Relaxed structures from a DFT study of an adlayer of SiF on Rh(211)

They can include metastable forms and reference structures, such as a clean host or a free molecule. Learned potentials proposed many of the starting structures, and made any amorphous part.

A slab (F8Rh72Si8), relaxed in rev-vdW-DF2 with the first 36 atoms held:
88
Lattice="10.4379 0 0 -2.0876 10.227 0 0 0 25" pbc="T T F"
Rh 9.394 0.852 6
Rh 7.307 2.557 6
Rh 5.219 4.261 6
Rh 3.131 5.966 6
Rh 1.044 7.67 6
Rh -1.044 9.375 6
Rh 3.479 0 6.778
Rh 1.392 1.704 6.778
Rh -0.696 3.409 6.778
Rh 7.654 5.114 6.778
Rh 5.567 6.818 6.778
Rh 3.479 8.523 6.778
Rh 5.915 0.852 7.556
Rh 3.827 2.557 7.556
Rh 1.74 4.261 7.556
Rh -0.348 5.966 7.556
Rh 8.002 7.67 7.556
Rh 5.915 9.375 7.556
Rh 0 0 8.334
Rh 8.35 1.704 8.334
Rh 6.263 3.409 8.334
Rh 4.175 5.114 8.334
Rh 2.088 6.818 8.334
Rh 0 8.523 8.334
Rh 2.436 0.852 9.112
Rh 0.348 2.557 9.112
Rh 8.698 4.261 9.112
Rh 6.611 5.966 9.112
Rh 4.523 7.67 9.112
Rh 2.436 9.375 9.112
Rh 6.959 0 9.89
Rh 4.871 1.704 9.89
Rh 2.783 3.409 9.89
Rh 0.696 5.114 9.89
Rh -1.392 6.818 9.89
Rh 6.959 8.523 9.89
Rh 9.379 0.832 10.628
Rh 7.299 2.56 10.622
Rh 5.208 4.26 10.617
Rh 3.119 5.952 10.605
Rh 1.047 7.665 10.624
Rh -1.051 9.359 10.636
Rh 1.374 1.679 11.431
Rh 9.721 3.399 11.432
Rh 5.555 6.8 11.45
Rh 3.48 8.519 11.435
Rh 1.393 10.208 11.445
Rh 7.647 5.121 11.461
Rh 5.911 0.845 12.191
Rh 3.832 2.549 12.166
Rh 1.733 4.265 12.156
Rh -0.369 5.96 12.185
Rh 8.001 7.644 12.211
Rh 5.904 9.361 12.209
Rh 8.373 1.703 13.015
Rh 6.27 3.422 12.969
Rh 4.135 5.138 12.986
Rh 2.122 6.815 12.97
Rh 0.01 8.52 13.049
Rh 0.03 0.022 13.052
Rh 4.524 7.679 13.727
Rh 2.452 0.887 13.77
Rh 0.366 2.554 13.751
Rh 8.643 4.15 13.917
Rh 2.369 9.28 13.931
Rh 6.471 5.848 13.972
Rh 2.744 3.388 14.406
Rh 0.783 5.089 14.464
Rh 6.945 0.047 14.578
Rh 4.851 1.836 14.553
Rh 6.961 8.53 14.588
Rh -1.34 6.779 14.701
Si 9.184 0.614 15.023
Si 7.128 2.475 15.011
Si 1.14 7.406 15.021
Si -1.177 9.139 14.979
Si 4.867 4.28 15.073
Si -0.909 4.803 15.929
Si 2.965 10.218 15.928
Si 7.118 6.744 15.979
F 9.707 1.29 16.39
F -0.67 9.701 16.401
F 7.285 2.815 16.588
F 4.852 4.669 16.64
F 1.456 7.547 16.599
F 9.402 4.442 17.47
F 6.888 6.444 17.523
F 2.705 9.985 17.477

A slab (F8Rh72Si8), relaxed in rev-vdW-DF2 with the first 36 atoms held:
88
Lattice="10.4379 0 0 -2.0876 10.227 0 0 0 25" pbc="T T F"
Rh 9.394 0.852 6
Rh 7.307 2.557 6
Rh 5.219 4.261 6
Rh 3.131 5.966 6
Rh 1.044 7.67 6
Rh -1.044 9.375 6
Rh 3.479 0 6.778
Rh 1.392 1.704 6.778
Rh -0.696 3.409 6.778
Rh 7.654 5.114 6.778
Rh 5.567 6.818 6.778
Rh 3.479 8.523 6.778
Rh 5.915 0.852 7.556
Rh 3.827 2.557 7.556
Rh 1.74 4.261 7.556
Rh -0.348 5.966 7.556
Rh 8.002 7.67 7.556
Rh 5.915 9.375 7.556
Rh 0 0 8.334
Rh 8.35 1.704 8.334
Rh 6.263 3.409 8.334
Rh 4.175 5.114 8.334
Rh 2.088 6.818 8.334
Rh 0 8.523 8.334
Rh 2.436 0.852 9.112
Rh 0.348 2.557 9.112
Rh 8.698 4.261 9.112
Rh 6.611 5.966 9.112
Rh 4.523 7.67 9.112
Rh 2.436 9.375 9.112
Rh 6.959 0 9.89
Rh 4.871 1.704 9.89
Rh 2.783 3.409 9.89
Rh 0.696 5.114 9.89
Rh -1.392 6.818 9.89
Rh 6.959 8.523 9.89
Rh 9.383 0.839 10.625
Rh 7.297 2.55 10.63
Rh 5.205 4.26 10.622
Rh 3.125 5.957 10.614
Rh 1.045 7.656 10.622
Rh -1.049 9.364 10.63
Rh 7.642 5.109 11.449
Rh 5.561 6.808 11.445
Rh 3.471 8.514 11.445
Rh 1.389 10.214 11.449
Rh 1.375 1.692 11.454
Rh 9.733 3.39 11.454
Rh 5.902 0.844 12.202
Rh 3.823 2.542 12.167
Rh 1.737 4.258 12.17
Rh -0.362 5.958 12.167
Rh 7.997 7.656 12.202
Rh 5.904 9.361 12.207
Rh 0.019 0.005 13.019
Rh 8.351 1.724 13.019
Rh 6.266 3.437 13.004
Rh 4.142 5.142 12.996
Rh 2.122 6.791 12.996
Rh 0.027 8.531 13.004
Rh 4.533 7.682 13.732
Rh 2.45 0.857 13.764
Rh 8.7 4.276 13.764
Rh 0.249 2.436 14.002
Rh 6.502 5.869 13.95
Rh 2.363 9.249 13.95
Rh 2.76 3.38 14.446
Rh 0.673 5.085 14.446
Rh 6.982 0.023 14.587
Rh 4.846 1.787 14.574
Rh -1.306 6.81 14.574
Rh 6.976 8.55 14.587
Si 7.092 2.4 14.964
Si -1.155 9.133 14.964
Si 9.255 0.681 15.104
Si 4.883 4.248 15.065
Si 1.098 7.338 15.065
Si 7.266 6.679 15.938
Si 3.003 10.159 15.938
Si 1.024 3.385 15.957
F 7.529 3.006 16.395
F -0.648 9.682 16.395
F 4.983 4.643 16.627
F 1.465 7.516 16.627
F 9.497 0.978 16.674
F 0.839 3.158 17.517
F 7.086 6.402 17.491
F 2.767 9.928 17.49

A slab (F8Rh72Si8), relaxed in rev-vdW-DF2 with the first 36 atoms held:
88
Lattice="10.4379 0 0 -2.0876 10.227 0 0 0 25" pbc="T T F"
Rh 9.394 0.852 6
Rh 7.307 2.557 6
Rh 5.219 4.261 6
Rh 3.131 5.966 6
Rh 1.044 7.67 6
Rh -1.044 9.375 6
Rh 3.479 0 6.778
Rh 1.392 1.704 6.778
Rh -0.696 3.409 6.778
Rh 7.654 5.114 6.778
Rh 5.567 6.818 6.778
Rh 3.479 8.523 6.778
Rh 5.915 0.852 7.556
Rh 3.827 2.557 7.556
Rh 1.74 4.261 7.556
Rh -0.348 5.966 7.556
Rh 8.002 7.67 7.556
Rh 5.915 9.375 7.556
Rh 0 0 8.334
Rh 8.35 1.704 8.334
Rh 6.263 3.409 8.334
Rh 4.175 5.114 8.334
Rh 2.088 6.818 8.334
Rh 0 8.523 8.334
Rh 2.436 0.852 9.112
Rh 0.348 2.557 9.112
Rh 8.698 4.261 9.112
Rh 6.611 5.966 9.112
Rh 4.523 7.67 9.112
Rh 2.436 9.375 9.112
Rh 6.959 0 9.89
Rh 4.871 1.704 9.89
Rh 2.783 3.409 9.89
Rh 0.696 5.114 9.89
Rh -1.392 6.818 9.89
Rh 6.959 8.523 9.89
Rh 9.378 0.842 10.629
Rh 7.304 2.554 10.613
Rh 5.221 4.247 10.623
Rh 3.12 5.947 10.624
Rh 1.036 7.661 10.631
Rh -1.057 9.365 10.637
Rh 1.376 1.689 11.437
Rh 9.738 3.401 11.425
Rh 7.641 5.12 11.445
Rh 3.47 8.514 11.448
Rh 1.39 10.206 11.446
Rh 5.552 6.796 11.455
Rh 5.921 0.847 12.166
Rh 3.823 2.554 12.164
Rh 1.732 4.261 12.204
Rh -0.369 5.966 12.202
Rh 7.991 7.654 12.211
Rh 5.91 9.359 12.175
Rh 8.339 1.724 13.007
Rh 6.294 3.37 12.987
Rh 4.185 5.119 13.005
Rh 2.106 6.838 13.008
Rh 0.006 0.06 13.054
Rh -0.025 8.529 13.054
Rh 2.429 0.889 13.76
Rh 0.364 2.58 13.768
Rh 8.669 4.198 13.756
Rh 4.524 7.665 13.766
Rh 6.511 5.832 13.955
Rh 2.329 9.269 13.979
Rh 4.831 1.682 14.441
Rh 2.853 3.405 14.523
Rh 4.819 10.193 14.457
Rh 0.777 5.137 14.571
Rh 6.928 8.585 14.568
Rh 9.031 6.806 14.719
Si 9.019 0.745 15.021
Si 3.038 5.703 15.013
Si -1.264 9.212 14.983
Si 5.267 3.927 15.056
Si 0.939 7.517 15.061
Si 9.386 4.751 15.862
Si 7.017 6.803 15.965
Si 3.08 10.211 15.955
F 9.45 1.384 16.432
F 3.575 6.279 16.422
F -0.796 9.82 16.398
F 5.621 4.077 16.625
F 1.167 7.779 16.64
F 8.998 4.281 17.332
F 6.726 6.553 17.506
F 2.879 9.98 17.512

A slab (F10Rh72Si10), relaxed in rev-vdW-DF2 with the first 36 atoms held:
92
Lattice="10.4379 0 0 -2.0876 10.227 0 0 0 25" pbc="T T F"
Rh 9.394 0.852 6
Rh 7.307 2.557 6
Rh 5.219 4.261 6
Rh 3.131 5.966 6
Rh 1.044 7.67 6
Rh -1.044 9.375 6
Rh 3.479 0 6.778
Rh 1.392 1.704 6.778
Rh -0.696 3.409 6.778
Rh 7.654 5.114 6.778
Rh 5.567 6.818 6.778
Rh 3.479 8.523 6.778
Rh 5.915 0.852 7.556
Rh 3.827 2.557 7.556
Rh 1.74 4.261 7.556
Rh -0.348 5.966 7.556
Rh 8.002 7.67 7.556
Rh 5.915 9.375 7.556
Rh 0 0 8.334
Rh 8.35 1.704 8.334
Rh 6.263 3.409 8.334
Rh 4.175 5.114 8.334
Rh 2.088 6.818 8.334
Rh 0 8.523 8.334
Rh 2.436 0.852 9.112
Rh 0.348 2.557 9.112
Rh 8.698 4.261 9.112
Rh 6.611 5.966 9.112
Rh 4.523 7.67 9.112
Rh 2.436 9.375 9.112
Rh 6.959 0 9.89
Rh 4.871 1.704 9.89
Rh 2.783 3.409 9.89
Rh 0.696 5.114 9.89
Rh -1.392 6.818 9.89
Rh 6.959 8.523 9.89
Rh 9.386 0.847 10.633
Rh 7.304 2.56 10.618
Rh 5.211 4.268 10.606
Rh 3.129 5.966 10.605
Rh 1.049 7.662 10.631
Rh -1.05 9.361 10.637
Rh 5.581 6.811 11.433
Rh 3.471 8.529 11.438
Rh 1.382 1.692 11.46
Rh 9.739 3.401 11.466
Rh 7.657 5.124 11.45
Rh 1.387 10.215 11.454
Rh 3.832 2.544 12.145
Rh 5.909 0.841 12.198
Rh 1.724 4.268 12.161
Rh -0.365 5.945 12.2
Rh 7.991 7.65 12.224
Rh 5.899 9.361 12.205
Rh 6.275 3.429 12.923
Rh 4.145 5.14 12.948
Rh 8.345 1.685 13.009
Rh 2.095 6.778 12.993
Rh 0.019 8.517 13.028
Rh -2.075 10.215 13.033
Rh 4.483 7.627 13.728
Rh 2.466 0.852 13.794
Rh 8.609 4.16 13.917
Rh 0.282 2.434 13.975
Rh 6.476 5.841 13.984
Rh 2.368 9.267 13.962
Rh 2.801 3.413 14.386
Rh 4.882 1.903 14.524
Rh 0.733 5.075 14.573
Rh 6.927 0.124 14.689
Rh -1.324 6.851 14.687
Rh 6.963 8.589 14.705
Si 7.126 2.57 15.047
Si -1.111 9.217 14.989
Si 9.273 0.767 15.076
Si 4.86 4.339 15.096
Si 1.15 7.405 15.053
Si 4.906 8.381 15.84
Si 4.832 0.155 15.926
Si 1.24 3.198 15.955
Si 9.389 4.919 15.957
Si 7.213 6.702 15.992
F -0.657 9.733 16.45
F 7.232 2.898 16.632
F 1.453 7.563 16.632
F 9.464 1.088 16.652
F 4.814 4.749 16.657
F 4.463 7.888 17.29
F 1.167 2.83 17.497
F 9.212 4.578 17.5
F 6.973 6.386 17.532
F 2.416 10.165 17.464

A slab (F10Rh72Si10), relaxed in rev-vdW-DF2 with the first 36 atoms held:
92
Lattice="10.4379 0 0 -2.0876 10.227 0 0 0 25" pbc="T T F"
Rh 9.394 0.852 6
Rh 7.307 2.557 6
Rh 5.219 4.261 6
Rh 3.131 5.966 6
Rh 1.044 7.67 6
Rh -1.044 9.375 6
Rh 3.479 0 6.778
Rh 1.392 1.704 6.778
Rh -0.696 3.409 6.778
Rh 7.654 5.114 6.778
Rh 5.567 6.818 6.778
Rh 3.479 8.523 6.778
Rh 5.915 0.852 7.556
Rh 3.827 2.557 7.556
Rh 1.74 4.261 7.556
Rh -0.348 5.966 7.556
Rh 8.002 7.67 7.556
Rh 5.915 9.375 7.556
Rh 0 0 8.334
Rh 8.35 1.704 8.334
Rh 6.263 3.409 8.334
Rh 4.175 5.114 8.334
Rh 2.088 6.818 8.334
Rh 0 8.523 8.334
Rh 2.436 0.852 9.112
Rh 0.348 2.557 9.112
Rh 8.698 4.261 9.112
Rh 6.611 5.966 9.112
Rh 4.523 7.67 9.112
Rh 2.436 9.375 9.112
Rh 6.959 0 9.89
Rh 4.871 1.704 9.89
Rh 2.783 3.409 9.89
Rh 0.696 5.114 9.89
Rh -1.392 6.818 9.89
Rh 6.959 8.523 9.89
Rh 9.393 0.848 10.62
Rh 7.294 2.541 10.612
Rh 5.215 4.259 10.62
Rh 3.13 5.961 10.619
Rh 1.031 7.655 10.611
Rh -1.048 9.373 10.619
Rh 9.737 3.403 11.44
Rh 7.649 5.108 11.44
Rh 3.475 8.516 11.439
Rh 1.386 10.222 11.439
Rh 1.386 1.697 11.469
Rh 5.561 6.811 11.469
Rh 5.91 0.847 12.183
Rh 3.807 2.549 12.19
Rh 1.736 4.239 12.19
Rh -0.353 5.96 12.183
Rh 7.982 7.662 12.19
Rh 5.912 9.353 12.19
Rh 8.361 1.737 12.996
Rh 6.293 3.425 12.996
Rh 4.163 5.099 13.019
Rh 2.098 6.851 12.994
Rh 0.03 8.539 12.993
Rh 8.338 10.212 13.019
Rh 8.715 4.282 13.746
Rh 2.452 9.396 13.742
Rh 2.372 0.74 13.941
Rh 0.253 2.471 13.94
Rh 6.546 5.855 13.941
Rh 4.426 7.585 13.941
Rh 6.977 0.036 14.541
Rh 4.903 1.73 14.541
Rh 0.716 5.152 14.54
Rh -1.358 6.845 14.54
Rh 2.774 3.398 14.673
Rh 6.951 8.511 14.673
Si 9.267 0.712 15.02
Si 7.129 2.339 14.997
Si 5.107 4.108 15.021
Si 3.005 5.827 15.021
Si 0.87 7.456 14.995
Si -1.154 9.223 15.021
Si 3.174 1.459 15.971
Si 0.792 3.404 15.97
Si 7.353 6.571 15.97
Si 4.971 8.514 15.971
F 7.666 2.997 16.37
F 1.413 8.121 16.363
F 9.482 0.972 16.603
F 5.319 4.371 16.604
F 3.216 6.087 16.605
F -0.942 9.482 16.605
F 2.991 1.151 17.517
F 0.529 3.165 17.517
F 7.171 6.265 17.517
F 4.705 8.274 17.517

A slab (F10Rh72Si10), relaxed in rev-vdW-DF2 with the first 36 atoms held:
92
Lattice="10.4379 0 0 -2.0876 10.227 0 0 0 25" pbc="T T F"
Rh 9.394 0.852 6
Rh 7.307 2.557 6
Rh 5.219 4.261 6
Rh 3.131 5.966 6
Rh 1.044 7.67 6
Rh -1.044 9.375 6
Rh 3.479 0 6.778
Rh 1.392 1.704 6.778
Rh -0.696 3.409 6.778
Rh 7.654 5.114 6.778
Rh 5.567 6.818 6.778
Rh 3.479 8.523 6.778
Rh 5.915 0.852 7.556
Rh 3.827 2.557 7.556
Rh 1.74 4.261 7.556
Rh -0.348 5.966 7.556
Rh 8.002 7.67 7.556
Rh 5.915 9.375 7.556
Rh 0 0 8.334
Rh 8.35 1.704 8.334
Rh 6.263 3.409 8.334
Rh 4.175 5.114 8.334
Rh 2.088 6.818 8.334
Rh 0 8.523 8.334
Rh 2.436 0.852 9.112
Rh 0.348 2.557 9.112
Rh 8.698 4.261 9.112
Rh 6.611 5.966 9.112
Rh 4.523 7.67 9.112
Rh 2.436 9.375 9.112
Rh 6.959 0 9.89
Rh 4.871 1.704 9.89
Rh 2.783 3.409 9.89
Rh 0.696 5.114 9.89
Rh -1.392 6.818 9.89
Rh 6.959 8.523 9.89
Rh 9.382 0.854 10.632
Rh 7.305 2.562 10.617
Rh 5.217 4.259 10.594
Rh 3.137 5.965 10.617
Rh 1.048 7.659 10.632
Rh -1.055 9.361 10.632
Rh 7.668 5.11 11.426
Rh 5.561 6.831 11.426
Rh 1.378 1.691 11.451
Rh 9.738 3.409 11.464
Rh 3.48 8.519 11.464
Rh 1.381 10.211 11.451
Rh 3.823 2.551 12.132
Rh 5.916 0.835 12.171
Rh 1.722 4.259 12.171
Rh -0.357 5.941 12.222
Rh 7.991 7.656 12.207
Rh 5.892 9.361 12.222
Rh 6.243 3.431 12.943
Rh 4.2 5.098 12.942
Rh 8.336 1.709 13.009
Rh 2.095 6.804 13.009
Rh -0.004 8.512 13.018
Rh 8.34 10.221 13.018
Rh 6.577 5.924 13.721
Rh 2.418 0.831 13.798
Rh 0.286 2.463 13.931
Rh 2.356 9.295 13.931
Rh 8.593 4.17 13.957
Rh 4.454 7.548 13.958
Rh 4.839 1.781 14.419
Rh 2.865 3.393 14.419
Rh 6.924 0.134 14.681
Rh 0.834 5.106 14.68
Rh -1.312 6.851 14.717
Rh 6.975 8.607 14.717
Si 6.989 2.659 15.046
Si 3.296 5.674 15.047
Si -1.14 9.257 15
Si 9.238 0.825 15.052
Si 1.049 7.512 15.052
Si 7.113 6.581 15.836
Si 4.851 0.126 15.922
Si 1.241 3.073 15.922
Si 9.415 4.913 15.982
Si 5.019 8.503 15.982
F -0.709 9.784 16.467
F 9.385 1.187 16.626
F 6.962 3.023 16.62
F 3.657 5.721 16.62
F 1.374 7.728 16.626
F 6.689 6.061 17.283
F 1.174 2.707 17.464
F 9.196 4.535 17.512
F 4.692 8.212 17.512
F 2.418 10.213 17.464

A slab (F10Rh72Si10), relaxed in rev-vdW-DF2 with the first 36 atoms held:
92
Lattice="10.4379 0 0 -2.0876 10.227 0 0 0 25" pbc="T T F"
Rh 9.394 0.852 6
Rh 7.307 2.557 6
Rh 5.219 4.261 6
Rh 3.131 5.966 6
Rh 1.044 7.67 6
Rh -1.044 9.375 6
Rh 3.479 0 6.778
Rh 1.392 1.704 6.778
Rh -0.696 3.409 6.778
Rh 7.654 5.114 6.778
Rh 5.567 6.818 6.778
Rh 3.479 8.523 6.778
Rh 5.915 0.852 7.556
Rh 3.827 2.557 7.556
Rh 1.74 4.261 7.556
Rh -0.348 5.966 7.556
Rh 8.002 7.67 7.556
Rh 5.915 9.375 7.556
Rh 0 0 8.334
Rh 8.35 1.704 8.334
Rh 6.263 3.409 8.334
Rh 4.175 5.114 8.334
Rh 2.088 6.818 8.334
Rh 0 8.523 8.334
Rh 2.436 0.852 9.112
Rh 0.348 2.557 9.112
Rh 8.698 4.261 9.112
Rh 6.611 5.966 9.112
Rh 4.523 7.67 9.112
Rh 2.436 9.375 9.112
Rh 6.959 0 9.89
Rh 4.871 1.704 9.89
Rh 2.783 3.409 9.89
Rh 0.696 5.114 9.89
Rh -1.392 6.818 9.89
Rh 6.959 8.523 9.89
Rh 9.388 0.845 10.624
Rh 7.3 2.548 10.618
Rh 5.211 4.254 10.607
Rh 3.132 5.966 10.614
Rh 1.039 7.661 10.607
Rh -1.051 9.367 10.618
Rh 7.65 5.111 11.442
Rh 1.39 10.222 11.442
Rh 1.382 1.696 11.45
Rh 9.736 3.397 11.45
Rh 5.566 6.811 11.466
Rh 3.472 8.521 11.466
Rh 5.912 0.831 12.191
Rh 3.819 2.549 12.176
Rh 1.734 4.254 12.184
Rh -0.354 5.956 12.175
Rh 7.982 7.663 12.191
Rh 5.894 9.35 12.206
Rh 0.002 0.005 13.034
Rh 8.355 1.707 13.034
Rh 6.298 3.424 12.973
Rh 4.186 5.109 12.972
Rh 2.081 6.827 12.972
Rh 0.008 8.56 12.973
Rh 2.453 0.872 13.757
Rh 8.714 4.282 13.757
Rh 0.284 2.479 13.939
Rh 4.437 7.564 13.915
Rh 6.532 5.832 13.973
Rh 2.32 9.271 13.973
Rh 4.879 1.786 14.533
Rh 2.816 3.436 14.544
Rh 0.715 5.15 14.544
Rh -1.313 6.842 14.532
Rh 6.933 0.012 14.691
Rh 6.975 8.5 14.691
Si 9.275 0.707 15.033
Si 7.149 2.39 14.956
Si 3.005 5.812 14.996
Si -1.176 9.188 14.956
Si 5.085 4.11 15.082
Si 0.922 7.508 15.082
Si 0.972 3.321 15.944
Si 4.886 0.059 15.968
Si 7.431 6.503 15.968
Si 5.083 8.355 15.987
F 7.628 2.978 16.381
F -0.697 9.776 16.38
F 9.506 0.99 16.608
F 3.217 6.073 16.581
F 5.303 4.386 16.661
F 1.145 7.779 16.661
F 0.778 3.082 17.5
F 7.281 6.198 17.518
F 4.832 8.046 17.525
F 2.531 10.078 17.518

A slab (F12Rh72Si12), relaxed in rev-vdW-DF2 with the first 36 atoms held:
96
Lattice="10.4379 0 0 -2.0876 10.227 0 0 0 25" pbc="T T F"
Rh 9.394 0.852 6
Rh 7.307 2.557 6
Rh 5.219 4.261 6
Rh 3.131 5.966 6
Rh 1.044 7.67 6
Rh -1.044 9.375 6
Rh 3.479 0 6.778
Rh 1.392 1.704 6.778
Rh -0.696 3.409 6.778
Rh 7.654 5.114 6.778
Rh 5.567 6.818 6.778
Rh 3.479 8.523 6.778
Rh 5.915 0.852 7.556
Rh 3.827 2.557 7.556
Rh 1.74 4.261 7.556
Rh -0.348 5.966 7.556
Rh 8.002 7.67 7.556
Rh 5.915 9.375 7.556
Rh 0 0 8.334
Rh 8.35 1.704 8.334
Rh 6.263 3.409 8.334
Rh 4.175 5.114 8.334
Rh 2.088 6.818 8.334
Rh 0 8.523 8.334
Rh 2.436 0.852 9.112
Rh 0.348 2.557 9.112
Rh 8.698 4.261 9.112
Rh 6.611 5.966 9.112
Rh 4.523 7.67 9.112
Rh 2.436 9.375 9.112
Rh 6.959 0 9.89
Rh 4.871 1.704 9.89
Rh 2.783 3.409 9.89
Rh 0.696 5.114 9.89
Rh -1.392 6.818 9.89
Rh 6.959 8.523 9.89
Rh 9.393 0.852 10.612
Rh 7.305 2.556 10.612
Rh 5.218 4.261 10.612
Rh 3.13 5.965 10.612
Rh 1.042 7.67 10.612
Rh -1.045 9.374 10.612
Rh 3.477 0.001 11.457
Rh 1.39 1.706 11.457
Rh 9.74 3.41 11.457
Rh 7.653 5.115 11.457
Rh 5.565 6.819 11.457
Rh 3.477 8.524 11.457
Rh 5.902 0.838 12.185
Rh 3.815 2.543 12.185
Rh 1.727 4.247 12.184
Rh -0.36 5.952 12.184
Rh 7.99 7.656 12.184
Rh 5.902 9.361 12.184
Rh 8.348 1.7 12.975
Rh 6.26 3.405 12.975
Rh 4.173 5.11 12.975
Rh 2.085 6.814 12.975
Rh -0.002 8.519 12.975
Rh 8.348 10.223 12.975
Rh 2.365 0.766 13.92
Rh 0.278 2.47 13.919
Rh 8.628 4.175 13.919
Rh 6.54 5.879 13.92
Rh 4.453 7.584 13.919
Rh 2.365 9.288 13.919
Rh 7.014 0.071 14.628
Rh 4.927 1.776 14.628
Rh 2.839 3.48 14.628
Rh 0.752 5.185 14.628
Rh -1.336 6.889 14.628
Rh 7.015 8.594 14.628
Si 9.328 0.773 15.03
Si 7.24 2.477 15.029
Si 5.153 4.182 15.031
Si 3.065 5.886 15.029
Si 0.978 7.591 15.031
Si -1.11 9.296 15.029
Si 3.05 1.607 15.958
Si 0.962 3.31 15.957
Si 9.313 5.015 15.957
Si 7.225 6.72 15.958
Si 5.138 8.424 15.957
Si 3.05 10.128 15.957
F 9.524 1.015 16.62
F 7.437 2.72 16.618
F 5.348 4.424 16.621
F 3.262 6.13 16.618
F 1.173 7.833 16.621
F -0.914 9.538 16.619
F 2.824 1.329 17.507
F 0.737 3.034 17.507
F 9.087 4.737 17.506
F 7.001 6.444 17.508
F 4.912 8.147 17.506
F 2.823 9.853 17.507

A slab (F12Rh72Si12), relaxed in rev-vdW-DF2 with the first 36 atoms held:
96
Lattice="10.4379 0 0 -2.0876 10.227 0 0 0 25" pbc="T T F"
Rh 9.394 0.852 6
Rh 7.307 2.557 6
Rh 5.219 4.261 6
Rh 3.131 5.966 6
Rh 1.044 7.67 6
Rh -1.044 9.375 6
Rh 3.479 0 6.778
Rh 1.392 1.704 6.778
Rh -0.696 3.409 6.778
Rh 7.654 5.114 6.778
Rh 5.567 6.818 6.778
Rh 3.479 8.523 6.778
Rh 5.915 0.852 7.556
Rh 3.827 2.557 7.556
Rh 1.74 4.261 7.556
Rh -0.348 5.966 7.556
Rh 8.002 7.67 7.556
Rh 5.915 9.375 7.556
Rh 0 0 8.334
Rh 8.35 1.704 8.334
Rh 6.263 3.409 8.334
Rh 4.175 5.114 8.334
Rh 2.088 6.818 8.334
Rh 0 8.523 8.334
Rh 2.436 0.852 9.112
Rh 0.348 2.557 9.112
Rh 8.698 4.261 9.112
Rh 6.611 5.966 9.112
Rh 4.523 7.67 9.112
Rh 2.436 9.375 9.112
Rh 6.959 0 9.89
Rh 4.871 1.704 9.89
Rh 2.783 3.409 9.89
Rh 0.696 5.114 9.89
Rh -1.392 6.818 9.89
Rh 6.959 8.523 9.89
Rh 9.398 0.857 10.613
Rh 7.31 2.561 10.613
Rh 5.222 4.266 10.613
Rh 3.135 5.97 10.613
Rh 1.047 7.675 10.613
Rh -1.041 9.379 10.613
Rh 3.479 0 11.484
Rh 1.392 1.705 11.484
Rh -0.696 3.409 11.484
Rh 7.655 5.114 11.485
Rh 5.567 6.818 11.485
Rh 3.479 8.523 11.485
Rh 5.908 0.843 12.163
Rh 3.82 2.548 12.163
Rh 1.732 4.253 12.163
Rh -0.355 5.957 12.163
Rh 7.995 7.662 12.164
Rh 5.907 9.366 12.164
Rh 0.005 0.006 12.965
Rh 8.356 1.711 12.965
Rh 6.268 3.415 12.966
Rh 4.181 5.12 12.966
Rh 2.093 6.825 12.966
Rh 0.005 8.529 12.966
Rh 2.316 0.706 14.141
Rh 0.228 2.411 14.139
Rh 8.579 4.114 14.141
Rh 6.492 5.821 14.139
Rh 4.405 7.526 14.139
Rh 2.317 9.23 14.139
Rh 6.973 0.018 14.499
Rh 4.885 1.722 14.498
Rh 2.797 3.424 14.497
Rh 0.709 5.129 14.499
Rh -1.378 6.835 14.498
Rh 6.973 8.54 14.498
Si 9.201 0.615 15.039
Si 7.113 2.321 15.039
Si 5.026 4.026 15.036
Si 2.937 5.728 15.037
Si 0.851 7.434 15.036
Si -1.237 9.139 15.038
Si 3.781 0.368 15.92
Si 1.692 2.074 15.92
Si -0.395 3.778 15.92
Si 7.956 5.483 15.919
Si 5.868 7.187 15.919
Si 3.781 8.892 15.919
F 9.391 0.849 16.636
F 7.302 2.55 16.637
F 5.214 4.259 16.634
F 3.128 5.96 16.633
F 1.039 7.666 16.633
F -1.047 9.368 16.636
F 3.623 0.175 17.488
F 1.535 1.882 17.488
F -0.554 3.584 17.488
F 7.799 5.291 17.488
F 5.71 6.994 17.487
F 3.624 8.697 17.487
